Relaxed structures: amorphous As44Ge15S41

A learned potential made each cell by melting and quenching, and set its density. DFT then relaxed only the atoms.

A cell of the glass (As36Ge12S33), relaxed in r2SCAN-D3:
81
Lattice="13.0499 0 0 0 13.0499 0 0 0 13.0499" pbc="T T T"
As 3.534 8.78 0.155
S 9.911 1.442 0.449
S 7.701 4.657 0.466
As 10.989 9.675 0.596
S 2.049 5.368 0.885
As 12.856 8.003 0.937
As 1.277 1.937 0.972
As 8.945 8.185 1.036
As 2.88 11.924 1.53
S 11.345 4.972 1.855
As 4.7 0.435 2.04
As 3.327 2.446 2.34
S 11.032 10.989 2.407
As 0.854 0.037 2.545
Ge 9.818 6.499 2.621
As 3.237 8.459 2.552
Ge 6.884 4.303 2.675
S 7.99 9.293 2.727
As 3.142 5.962 2.781
S 7.858 2.165 2.981
As 0.842 8.835 3.024
As 0.864 6.418 3.751
Ge 9.898 9.696 3.82
S 8.444 5.51 3.976
As 2.152 1.317 4.217
S 10.952 7.776 4.217
As 0.66 3.346 4.434
S 10.812 1.147 5.028
As 7.273 1.483 4.967
S 5.123 2.375 5.29
S 9.268 10.947 5.555
Ge 4.205 12.496 5.554
As 12.424 12.699 5.631
As 11.563 3.153 5.685
S 1.471 6.574 5.929
S 2.233 10.922 5.937
As 2.062 4.374 6.209
S 5.772 10.403 6.202
S 5.367 5.701 6.258
S 8.099 3.049 6.495
Ge 3.881 9.007 6.562
As 8.155 7.748 6.735
Ge 6.014 3.665 6.869
Ge 10.928 11.356 7.066
As 0.679 1.006 7.294
S 12.12 9.514 7.657
S 4.075 0.116 7.802
As 6.013 7.189 7.845
S 9.125 6.051 7.912
Ge 2.518 11.642 8.039
As 12.056 2.607 8.051
S 7.495 12.978 8.07
Ge 6.729 10.872 8.202
As 0.652 4.451 8.283
As 9.714 0.056 8.517
As 8.643 9.436 8.479
S 3.357 9.714 8.916
S 5.425 3.253 8.982
S 0.736 12.523 9.013
As 3.767 4.763 9.338
As 7.507 6.014 9.504
S 2.03 3.331 9.716
As 11.697 6.922 9.837
As 11.555 9.225 9.833
As 5.123 10.746 10.116
As 8.042 8.265 10.505
S 9.901 12.166 10.563
S 8.608 2.653 10.655
S 1.524 7.168 10.924
S 5.969 8.983 11.159
S 4.649 5.173 11.397
S 3.785 0.75 11.496
Ge 8.803 0.713 11.716
S 10.604 6.658 11.791
As 1.222 9.059 12.229
S 6.907 12.663 12.253
Ge 3.12 6.516 12.362
As 1.981 0.065 12.606
Ge 9.349 3.475 12.668
As 11.49 4.727 12.669
As 5.502 1.3 12.886

A cell of the glass (As34Ge12S32), relaxed in r2SCAN-D3:
78
Lattice="12.8877 0 0 0 12.8877 0 0 0 12.8877" pbc="T T T"
S 2.943 2.227 0.144
S 8.306 5.828 0.079
As 11.178 0.09 0.157
As 2.632 8.276 0.228
Ge 9.266 2.391 1.106
S 11.476 5.33 1.081
As 7.18 9.318 1.07
S 0.89 9.361 1.175
S 3.93 11.625 1.206
Ge 3.002 0.761 1.665
As 9.385 4.77 1.79
As 9.272 8.252 1.871
As 8.185 11.444 1.915
S 7.185 2.128 1.982
As 5.178 6.539 2.024
S 2.935 6.911 2
S 10.95 1.293 2.087
Ge 2.112 10.843 2.247
S 1.023 12.759 2.381
As 3.233 3.886 2.997
As 5.802 8.728 3.049
As 9.976 10.244 3.197
S 3.868 1.783 3.516
S 6.68 11.903 3.529
Ge 7.41 1.073 3.925
As 5.223 5.023 4.023
S 2.472 10.03 4.281
S 7.353 7.809 4.43
S 0.375 2.372 4.481
As 1.403 4.333 4.707
S 11.023 6.868 4.831
As 3.427 12.002 4.924
S 9.4 1.221 4.958
As 8.422 9.691 5.096
As 10.639 4.711 5.285
Ge 1.388 0.575 5.428
S 6.195 1.956 5.567
S 8.415 4.684 5.639
S 12.396 12.231 5.551
As 3.896 6.332 5.707
Ge 10.071 8.331 6.261
Ge 8.229 2.554 6.353
As 2.999 4.14 6.565
S 1.187 7.466 6.604
As 0.503 10.523 6.66
S 4.163 11.552 6.977
S 11.432 4.322 7.42
S 5.349 6.489 7.467
As 1.848 1.574 7.627
As 11.366 9.75 7.8
S 9.058 7.215 7.966
As 12.748 7.777 8.22
As 5.545 3.181 8.365
As 12.522 0.941 8.494
As 1.823 5.133 8.568
Ge 10.906 6.162 8.562
As 8.661 2.099 8.73
As 3.162 12.672 8.696
As 6.457 0.884 8.826
Ge 0.893 11.728 8.854
Ge 3.818 6.537 9.124
S 3.262 8.736 9.331
As 7.507 4.188 9.48
Ge 1.228 8.53 10.154
As 4.184 2.795 10.422
As 12.663 2.327 10.527
As 1.872 3.699 10.613
S 11.038 5.334 10.62
S 0.472 10.529 10.748
S 5.035 6.403 11.035
As 5.871 1.146 11.238
As 7.127 3.23 11.705
S 1.181 7.055 11.826
S 0.216 0.744 12.042
S 9.561 1.363 12.021
As 4.912 4.392 12.129
Ge 10.395 6.509 12.41
S 10.429 8.686 12.786

A cell of the glass (As36Ge12S33), relaxed in r2SCAN-D3:
81
Lattice="13.0499 0 0 0 13.0499 0 0 0 13.0499" pbc="T T T"
As 8.149 11.229 0.105
As 0.183 6.475 0.632
As 12.762 1.053 0.845
S 6.504 3.577 0.78
S 7.565 9.163 0.948
As 1.633 8.384 1.184
As 10.28 11.523 1.357
Ge 11.196 9.186 1.535
As 2.084 1.573 1.586
S 5.778 12.845 1.693
Ge 6.244 1.915 2.248
S 0.21 9.681 2.305
S 4.278 9.836 2.452
S 2.134 12.644 2.709
As 10.93 4.104 2.815
Ge 0.228 4.916 2.781
Ge 8.36 9.394 3.014
As 11.967 1.851 3.116
Ge 4.236 11.999 3.067
S 10.158 8.075 3.195
S 9.176 11.46 3.304
As 1.182 2.787 3.549
S 4.682 2.844 3.549
S 7.891 1.827 3.799
As 1.243 6.783 4.061
Ge 5.039 9.484 4.514
As 3.563 6.042 4.714
S 7.097 8.647 4.671
Ge 6.465 3.149 4.889
S 7.11 5.295 4.859
As 10.585 3.559 5.233
S 4.88 11.619 5.19
As 12.361 6.499 5.62
As 12.534 12.57 5.663
S 3.961 8.03 5.852
Ge 8.939 5.129 6.179
S 12.367 4.348 6.343
As 11.623 10.295 6.266
S 1.667 12.687 6.257
As 0.98 9.611 6.462
S 3.162 4.819 6.576
S 5.891 2.549 6.924
S 9.605 7.147 6.967
S 11.493 0.794 7.16
As 0.835 7.319 7.312
As 5.256 4.657 7.538
As 7.147 10.343 7.994
As 4.479 10.214 8.11
S 8.591 4.216 8.236
S 10.914 10.406 8.391
As 1.673 12.568 8.534
As 6.745 7.999 8.699
As 1.66 10.103 8.744
As 4.189 12.6 8.739
S 8.584 0.259 8.835
Ge 10.699 12.585 8.85
Ge 9.512 6.114 8.964
S 2.861 2.625 9.297
S 3.512 7.1 9.52
As 12.677 7.577 9.516
As 4.599 3.944 9.873
S 11.483 5.644 9.939
As 7.393 11.75 10.003
As 4.907 8.823 10.118
As 6.243 2.114 10.292
S 8.239 7.332 10.307
Ge 1.738 7.376 10.808
S 11.675 13.018 10.769
Ge 10.75 2.126 11.065
S 8.915 10.545 11.17
As 4.08 12.188 11.185
As 12.177 9.365 11.256
As 2.531 2.154 11.511
S 1.966 12.974 11.597
As 7.792 3.239 11.985
As 1.503 9.49 12.01
As 4.837 1.314 12.066
S 1.54 5.578 12.157
S 8.977 1.452 12.571
S 12.387 2.845 12.652
As 11.177 7.587 12.724

A cell of the glass (As34Ge12S32), relaxed in r2SCAN-D3:
78
Lattice="12.8877 0 0 0 12.8877 0 0 0 12.8877" pbc="T T T"
Ge 4.585 5.575 0.172
Ge 5.104 2.531 0.323
S 3.237 3.783 0.371
As 6.749 4.412 0.522
Ge 12.15 1.096 0.704
As 7.451 8.399 0.651
S 10.631 2.743 0.982
S 9.219 7.011 1.184
Ge 1.573 7.066 1.283
S 2.965 0.03 1.484
As 0.813 9.44 1.48
S 3.84 7.093 1.632
S 8.023 12.021 1.697
As 5.026 0.84 2.181
As 0.167 5.334 2.282
As 11.555 9.115 2.636
As 7.785 9.981 2.66
S 12.726 0.791 2.894
S 5.55 10.037 3.116
As 11.415 6.703 3.365
As 1.836 12.74 3.419
S 4.451 2.437 3.641
As 1.844 10.173 3.602
As 6.916 6.568 3.73
As 1.866 4.811 4.268
As 5.292 8.28 4.509
As 8.737 7.958 4.794
As 12.558 9.919 4.77
S 1.977 6.984 4.926
As 8.806 0.663 5.299
As 12.739 7.384 5.34
Ge 5.708 1.999 5.492
S 9.771 11.481 5.523
S 7.431 3.396 5.589
S 6.623 12.867 5.593
S 0.464 3.808 5.74
Ge 6.243 5.337 5.773
S 10.218 4.904 6.148
Ge 3.846 4.52 6.224
As 6.954 8.963 6.231
As 9.438 6.9 6.934
As 12.243 5.333 6.977
S 4.242 2.403 7.087
As 11.125 12.471 7.061
As 4.02 11.103 7.271
S 9.575 1.229 7.367
As 7.032 6.835 7.59
S 1.761 11.257 7.61
S 3.993 8.887 7.87
S 3.436 5.721 8.116
S 9.142 9.656 8.625
S 0.472 7.875 8.774
Ge 2.065 9.416 8.844
As 10.967 10.923 9.101
As 6.746 12.12 9.172
S 6.414 4.06 9.255
S 4.489 12.021 9.295
As 7.254 9.757 9.843
As 4.249 4.579 9.87
As 10.537 0.016 10.554
S 9.259 3.257 10.603
S 8.564 6.649 10.664
As 0.093 12.607 10.731
S 12.723 3.454 10.854
S 4.64 6.505 11.024
Ge 0.549 8.048 11.011
Ge 7.566 4.652 11.054
S 2.027 9.73 11.067
As 7.074 0.527 11.317
S 4.979 1.396 11.297
As 0.93 1.797 11.897
S 11.405 8.452 11.865
Ge 10.857 3.937 11.99
S 1.287 6.268 12.039
As 8.356 10.135 12.007
Ge 10.236 6.484 12.147
As 11.492 11.819 12.549
As 6.57 11.559 12.88

A cell of the glass (As36Ge12S34), relaxed in r2SCAN-D3:
82
Lattice="13.1057 0 0 0 13.1057 0 0 0 13.1057" pbc="T T T"
As 10.796 0.253 0.03
As 8.546 1.338 0.053
As 9.65 3.621 0.194
As 1.096 7.991 0.414
S 3.623 5.721 0.534
As 12.361 9.826 0.561
As 0.872 11.86 0.564
As 13.081 4.59 0.8
As 3.147 11.03 0.836
As 3.775 3.483 0.935
S 8.421 4.67 1.8
As 11.36 3.171 1.92
S 0.014 6.57 1.888
As 3.714 0.028 2.092
As 1.562 3.039 2.052
S 6.556 6.982 2.21
S 5.735 12.211 2.43
Ge 4.625 5.957 2.527
As 6.156 9.13 2.653
As 0.371 13.077 2.83
S 4.953 3.772 2.856
As 2.224 9.974 2.864
S 8.495 1.19 3.101
As 9.99 4.643 3.415
S 11.779 11.854 3.691
S 1.521 4.168 3.926
S 9.414 8.705 4.028
As 2.357 12.184 4
As 4.152 9.099 4.146
As 7.234 12.752 4.12
S 3.486 6.964 4.151
Ge 8.986 2.693 4.668
As 7.385 9.312 4.85
As 12.67 10.323 5.076
Ge 1.524 2.266 5.395
As 5.782 0.923 5.651
As 6.829 3.22 5.765
S 12.779 6.62 5.782
S 6.575 7.434 5.825
As 10.371 9.708 5.809
As 10.389 1.401 6.247
S 9.02 12.709 6.424
S 3.288 2.871 6.879
Ge 11.152 7.681 6.927
S 2.357 8.962 6.876
S 13.064 3.17 6.974
S 12.735 11.525 7.032
S 9.537 6.242 7.411
Ge 0.915 7.323 7.489
As 7.128 0.098 7.594
S 3.019 12.467 7.702
Ge 7.683 7.497 7.786
As 6.191 10.846 7.785
S 7.573 3.303 7.884
Ge 1.542 10.772 7.869
As 9.846 2.964 8.038
Ge 1.717 3.778 8.112
S 2.344 5.937 8.427
As 8.329 9.759 8.496
S 12.402 8.207 8.726
As 6.129 6.266 9.267
S 10.223 12.28 9.517
Ge 3.45 11.904 9.817
Ge 9.839 1.364 9.923
S 5.567 11.258 9.953
S 11.754 4.819 10.053
S 1.71 10.531 10.102
As 0.402 1.169 10.182
S 1.603 3.089 10.277
Ge 7.775 9.11 10.806
S 7.903 1.555 11.003
As 5.688 7.83 11.108
S 9.176 7.397 11.235
As 7.372 6.01 11.377
S 3.613 0.254 11.523
As 11.564 2.003 11.541
S 0.847 7.04 11.529
S 11.67 9.849 11.57
Ge 10.151 11.545 11.633
As 11.93 5.957 11.772
As 1.597 0.811 12.302
S 8.162 10.763 12.29

A cell of the glass (As36Ge12S33), relaxed in r2SCAN-D3:
81
Lattice="13.0499 0 0 0 13.0499 0 0 0 13.0499" pbc="T T T"
S 1.897 2.218 0.288
As 6.765 0.145 0.439
S 8.691 6.15 0.495
Ge 0.906 4.175 0.668
Ge 1.172 7.638 0.708
S 2.465 5.798 0.821
S 12.046 7.319 1.103
S 8.671 12.382 1.186
S 6.991 8.647 1.646
S 4.811 2.92 2.217
Ge 2.767 2.006 2.307
S 9.086 2.729 2.291
As 9.329 5.017 2.427
S 1.558 8.969 2.471
S 12.811 4.067 2.586
As 5.42 9.92 2.649
S 2.974 12.884 2.632
As 6.895 5.513 2.869
Ge 12.546 8.233 3.086
As 7.467 7.745 3.692
S 10.998 9.707 3.674
Ge 1.407 3.345 3.89
S 6.56 0.014 3.972
As 7.097 10.918 4.188
Ge 4.657 3.582 4.326
Ge 4.373 13.013 4.373
As 5.138 8.234 4.476
As 8.937 2.349 4.579
S 2.872 4.93 4.589
S 12.647 6.672 4.65
S 10.09 0.342 4.695
S 6.515 4.616 4.951
S 10.494 3.886 5.365
S 0.653 2.048 5.537
S 3.712 11.209 5.483
S 4.128 1.819 5.627
As 11.082 9.795 5.939
As 5.642 10.12 6.063
S 9.156 6.615 6.283
As 12.585 7.879 6.538
Ge 11.77 2.566 6.602
As 11.052 0.255 6.711
As 8.908 8.775 6.787
As 1.677 5.267 7.523
As 6.26 13.037 7.501
As 10.898 6.383 7.716
S 8.066 11.657 7.77
S 7.545 1.837 7.883
As 2.463 2.888 8.143
As 3.929 6.144 8.241
Ge 9.236 0.429 8.434
As 4.821 3.815 8.444
S 11.493 2.917 8.847
As 10.325 8.556 8.851
S 0.497 5.956 9.339
As 7.002 6.612 9.348
As 3.02 11.477 9.453
As 5.02 12.947 9.748
As 4.439 9.486 10.148
Ge 13.02 3.971 10.16
S 1.747 2.678 10.28
As 8.096 4.574 10.321
As 6.441 10.996 10.406
As 8.583 8.094 10.543
As 3.489 5.949 10.686
S 12.432 11.449 10.746
As 4.518 3.645 10.891
Ge 9.414 0.324 11.005
As 5.669 6.905 11.412
As 9.745 6.08 11.509
S 7.348 1.167 11.606
S 10.94 1.695 11.791
S 1.511 8.614 11.772
As 2.705 12.001 11.873
As 6.447 4.604 12.12
S 12.351 4.608 12.25
As 0.639 10.745 12.433
As 3.94 9.95 12.546
As 9.765 11.411 12.457
S 6.105 10.964 12.669
Ge 11.862 12.823 12.741
